Relaxed structures from a DFT study of the aqueous cleavage of the Si-Si bond of Si(GeH3)(SiH3)(OH)-SiH3 (a cluster model of SiGe) by OH⁻; 3 further explicit waters

They can include metastable forms and fragments. Learned potentials proposed many of the starting structures.

The reactants' complex (1 Ge, 17 H, 5 O and 3 Si atoms, charge -1, singlet), relaxed in B3LYP-D4 in a continuum of water:
26
pbc="F F F"
O -0.021 0.201 0.683
Si 0.659 -0.23 -0.724
Si 0.526 1.459 -2.366
Ge -0.405 -2.17 -1.677
Si 2.944 -0.78 -0.51
O 1.529 0.271 2.834
O -3.508 1.185 1.819
O -1.248 2.525 0.82
O -2.031 -1.209 1.655
H 0.941 0.228 2.024
H 1.2 2.716 -1.931
H -0.884 1.807 -2.699
H 1.185 1.014 -3.627
H 0.179 -2.541 -3.062
H -0.253 -3.422 -0.777
H -1.926 -1.953 -1.874
H 3.762 0.372 -0.035
H 3.503 -1.21 -1.823
H 3.157 -1.899 0.452
H 1.663 -0.654 3.087
H -3.097 0.292 1.793
H -2.781 1.766 1.5
H -0.764 3.068 1.46
H -0.738 1.658 0.773
H -1.25 -0.71 1.264
H -2.341 -1.786 0.941

The products' complex (1 Ge, 17 H, 5 O and 3 Si atoms, charge -1, singlet), relaxed in B3LYP-D4 in a continuum of water:
26
pbc="F F F"
O -0.662 0.689 0.899
Si 0.195 0.971 -0.425
Si 2.273 1.997 0.031
Ge -1.086 2.353 -1.937
Si 1.341 -2.785 1.079
O 0.612 -0.399 -1.288
O 0.56 0.657 3.23
O -2.67 -0.942 0.58
O -1.615 -1.957 -1.715
H -0.143 -0.997 -1.516
H 3.169 1.131 0.85
H 2.085 3.271 0.782
H 3.014 2.337 -1.218
H -0.358 2.678 -3.269
H -1.485 3.726 -1.334
H -2.422 1.674 -2.345
H 1.714 -3.853 2.044
H 2.011 -1.526 1.48
H -0.129 -2.613 1.101
H 1.787 -3.19 -0.275
H 1.32 0.068 3.116
H 0.1 0.652 2.334
H -1.919 -0.277 0.736
H -3.465 -0.405 0.447
H -2.125 -1.633 -2.473
H -2.103 -1.626 -0.916

An intermediate (1 Ge, 17 H, 5 O and 3 Si atoms, charge -1, singlet), relaxed in B3LYP-D4 in a continuum of water:
26
pbc="F F F"
O -0.496 1.173 -1
Si -0.657 0.464 0.546
Si -1.918 1.48 2.247
Ge 1.229 2.267 1.172
Si 0.871 -1.146 1.305
O 1.836 0.541 -2.45
O -1.23 -2.347 -2.045
O 1.465 -2.235 -2.466
O -1.924 -0.619 -0.101
H -1.155 0.839 -1.63
H -1.114 1.581 3.498
H -2.295 2.872 1.861
H -3.198 0.794 2.611
H 0.785 3.772 1.011
H 1.87 2.316 2.61
H 2.527 2.262 0.28
H 0.404 -2.567 1.263
H 1.217 -0.851 2.726
H 2.149 -1.11 0.537
H 1.065 0.831 -1.918
H -1.703 -2.073 -2.845
H 0.491 -2.298 -2.291
H 1.885 -2.652 -1.699
H 1.755 -0.439 -2.46
H -1.507 -1.696 -1.343
H -2.352 -1.159 0.58

An intermediate (1 Ge, 17 H, 5 O and 3 Si atoms, charge -1, singlet), relaxed in B3LYP-D4 in a continuum of water:
26
pbc="F F F"
O -1.731 0.342 0.492
Si -0.135 0.758 0.38
Si 0.321 2.082 2.271
Ge 0.282 1.946 -1.664
Si 1.65 -1.432 3.355
O 0.866 -0.565 0.349
O -1.039 -1.37 -3.32
O -2.993 -0.257 -1.791
O 0.495 -2.588 -1.428
H -2.217 0.109 -0.348
H -0.186 1.483 3.535
H -0.342 3.408 2.109
H 1.781 2.326 2.413
H -0.977 2.69 -2.163
H 0.756 1.017 -2.804
H 1.388 3.008 -1.461
H 0.508 -1.638 4.345
H 2.443 -2.689 3.698
H 2.461 -0.448 4.191
H -2.301 -0.652 -2.386
H -0.507 -0.628 -3.648
H 1.367 -2.859 -1.752
H -3.262 0.564 -2.229
H -0.45 -1.824 -2.663
H 0.676 -1.871 -0.768
H 1.145 -0.911 1.287
